Relaxed crystal structures

Sb4Te2S (R-3m), relaxed in rev-vdW-DF2:
{"group": "R-3m", "cell": {"a": 4.244, "c": 40.663}, "sites": [["Sb", "6c", 0, 0, 0.1472], ["Sb", "6c", 0, 0, 0.2933], ["Te", "6c", 0, 0, 0.4161], ["S", "3a", 0, 0, 0]]}

Bi4Te2S (R-3m), relaxed in rev-vdW-DF2:
{"group": "R-3m", "cell": {"a": 4.385, "c": 40.758}, "sites": [["Bi", "6c", 0, 0, 0.1456], ["Bi", "6c", 0, 0, 0.293], ["Te", "6c", 0, 0, 0.417], ["S", "3a", 0, 0, 0]]}

Sb4Te3 (R-3m), relaxed in rev-vdW-DF2:
{"group": "R-3m", "cell": {"a": 4.347, "c": 41.504}, "sites": [["Sb", "6c", 0, 0, 0.1481], ["Sb", "6c", 0, 0, 0.2858], ["Te", "6c", 0, 0, 0.4218], ["Te", "3a", 0, 0, 0]]}

Bi2Sb2Te2S (R-3m), relaxed in rev-vdW-DF2:
{"group": "R-3m", "cell": {"a": 4.313, "c": 41.087}, "sites": [["Sb", "6c", 0, 0, 0.1478], ["Bi", "6c", 0, 0, 0.2919], ["Te", "6c", 0, 0, 0.4181], ["S", "3a", 0, 0, 0]]}

Bi4TeS2 (R-3m), relaxed in rev-vdW-DF2:
{"group": "R-3m", "cell": {"a": 4.315, "c": 39.554}, "sites": [["Bi", "6c", 0, 0, 0.1449], ["Bi", "6c", 0, 0, 0.2807], ["S", "6c", 0, 0, 0.4192], ["Te", "3a", 0, 0, 0]]}

Sn4As2Te (R-3m), relaxed in vdW-DF-cx:
{"group": "R-3m", "cell": {"a": 4.224, "c": 36.471}, "sites": [["Sn", "6c", 0, 0, 0.1378], ["Sn", "6c", 0, 0, 0.2802], ["As", "6c", 0, 0, 0.4321], ["Te", "3a", 0, 0, 0]]}

Bi4Te3 (R-3m), relaxed in rev-vdW-DF2:
{"group": "R-3m", "cell": {"a": 4.43, "c": 44.215}, "sites": [["Bi", "6c", 0, 0, 0.1857], ["Bi", "6c", 0, 0, 0.2874], ["Te", "6c", 0, 0, 0.4186], ["Te", "3a", 0, 0, 0]]}

Bi2Sb2Te2S (R-3m), relaxed in r2SCAN+D4:
{"group": "R-3m", "cell": {"a": 4.233, "c": 44.338}, "sites": [["Sb", "6c", 0, 0, 0.1842], ["Bi", "6c", 0, 0, 0.2939], ["Te", "6c", 0, 0, 0.4131], ["S", "3a", 0, 0, 0]]}

Bi2HgTe4 (R-3m), relaxed in vdW-DF-cx:
{"group": "R-3m", "cell": {"a": 4.398, "c": 40.054}, "sites": [["Te", "6c", 0, 0, 0.135], ["Te", "6c", 0, 0, 0.2917], ["Bi", "6c", 0, 0, 0.4251], ["Hg", "3a", 0, 0, 0]]}
